Relaxed structures: F-43m GaP(110) on Cmce BaSiN2(010)

2 cells of GaP(110) on 1 of BaSiN2(010), with [001] along [100]; the film is strained by +3.0% and −1.5% in the plane and −0.7% along its normal. The learned potential PET-MAD placed the film on the substrate, for up to three pairs of terminations. DFT then relaxed up to 6 Å on each side of the interface, with the rest of the substrate held and the rest of the film rigid, and the same atoms of each slab alone.

The interface (16 Ba, 20 Ga, 32 N, 20 P and 16 Si atoms), relaxed in r2SCAN+rVV10:
104
Lattice="5.5994 0 0 0 7.5741 0 0 0 56" pbc="T T F"
Ba 2.805 0.371 7.286
Ba 0.004 3.434 7.279
N 0 0.67 7.994
N 2.801 3.132 7.995
N 1.401 5.685 8.081
N 4.201 5.688 8.078
Si 2.802 4.818 8.56
Si 0.002 6.558 8.559
Si 0.003 1.087 9.72
Si 2.803 2.716 9.722
N 1.403 1.901 10.284
N 4.201 1.9 10.285
N 2.803 4.391 10.293
N 0.002 6.987 10.29
Ba 0.001 4.317 11.016
Ba 2.803 7.06 11.013
Ba 0 0.492 12.962
Ba 2.8 3.295 12.962
N 2.8 0.611 13.678
N 0 3.176 13.678
N 1.4 5.681 13.727
N 4.2 5.681 13.727
Si 0 4.85 14.272
Si 2.8 6.511 14.272
Si 2.8 1.063 15.393
Si 0 2.724 15.393
N 1.4 1.893 15.938
N 4.2 1.893 15.938
N 0 4.398 15.988
N 2.8 6.963 15.988
Ba 2.8 4.279 16.703
Ba 0 7.082 16.703
Ba 2.8 0.492 18.648
Ba 0 3.295 18.648
N 0 0.611 19.363
N 2.8 3.176 19.363
N 1.4 5.681 19.413
N 4.2 5.681 19.413
Si 2.8 4.85 19.958
Si 0 6.511 19.958
Si 0 1.063 21.078
Si 2.8 2.724 21.078
N 1.4 1.893 21.623
N 4.2 1.893 21.623
N 2.8 4.398 21.673
N 0 6.963 21.673
Ba 0 4.279 22.389
Ba 2.8 7.082 22.389
Ba 2.801 3.258 24.347
Ba 0.01 0.521 24.361
N 2.827 0.576 25.047
N 5.598 3.205 25.04
N 4.205 5.673 25.04
N 1.409 5.681 25.054
Si 0.005 4.879 25.63
Si 2.812 6.479 25.631
Si 2.825 1.014 26.784
Si 0.007 2.773 26.782
N 1.419 1.897 27.186
N 4.22 1.887 27.237
N 0.007 4.449 27.338
N 2.814 6.913 27.349
Ba 2.787 4.159 28.101
Ba 0.058 7.223 28.184
P 1.323 1.504 31.107
P 1.343 5.306 31.145
Ga 2.448 3.385 31.816
Ga 2.482 7.209 31.778
Ga 0.09 1.506 33.151
P 4.262 3.394 33.243
Ga 0.071 5.292 33.165
P 4.271 7.192 33.241
P 1.444 1.507 35.116
P 1.445 5.293 35.115
Ga 2.853 3.399 35.163
Ga 2.852 7.189 35.158
Ga 0.072 1.506 37.048
P 4.268 3.4 37.048
Ga 0.072 5.293 37.048
P 4.268 7.187 37.048
P 1.468 1.506 38.955
Ga 2.872 3.399 38.955
P 1.468 5.293 38.955
Ga 2.872 7.186 38.955
Ga 0.072 1.506 40.863
P 4.268 3.4 40.863
Ga 0.072 5.293 40.863
P 4.268 7.187 40.863
P 1.468 1.506 42.771
Ga 2.872 3.399 42.771
P 1.468 5.293 42.771
Ga 2.872 7.186 42.771
Ga 0.06 1.505 44.654
P 4.245 3.399 44.69
Ga 0.06 5.293 44.654
P 4.245 7.186 44.69
P 1.472 1.503 46.573
P 1.472 5.29 46.573
Ga 2.872 3.396 46.651
Ga 2.872 7.183 46.651
Ga 5.288 1.5 48.066
Ga 5.288 5.287 48.066
P 4.126 3.393 48.67
P 4.126 7.18 48.67

The strained slab of F-43m GaP(110) alone (20 Ga and 20 P atoms), relaxed in r2SCAN+rVV10:
40
Lattice="5.5994 0 0 0 7.5741 0 0 0 30.72" pbc="T T F"
P 1.312 1.499 6.599
P 1.311 5.285 6.601
Ga 2.473 3.393 7.204
Ga 2.472 7.18 7.203
Ga 0.056 1.503 8.618
Ga 0.056 5.29 8.619
P 4.255 3.397 8.698
P 4.254 7.184 8.698
P 1.429 1.506 10.581
Ga 2.842 3.4 10.616
P 1.429 5.292 10.58
Ga 2.842 7.186 10.616
Ga 0.056 1.507 12.499
P 4.252 3.401 12.499
Ga 0.056 5.294 12.499
P 4.252 7.188 12.499
P 1.452 1.507 14.406
Ga 2.856 3.4 14.406
P 1.452 5.294 14.406
Ga 2.856 7.187 14.406
Ga 0.056 1.507 16.314
P 4.252 3.401 16.314
Ga 0.056 5.294 16.314
P 4.252 7.188 16.314
P 1.452 1.507 18.222
Ga 2.856 3.4 18.222
P 1.452 5.294 18.222
Ga 2.856 7.187 18.222
Ga 0.044 1.506 20.105
P 4.229 3.4 20.141
Ga 0.044 5.293 20.105
P 4.229 7.187 20.141
P 1.455 1.504 22.024
P 1.455 5.291 22.024
Ga 2.856 3.397 22.102
Ga 2.856 7.184 22.102
Ga 5.272 1.501 23.517
Ga 5.272 5.288 23.517
P 4.11 3.393 24.121
P 4.11 7.181 24.121
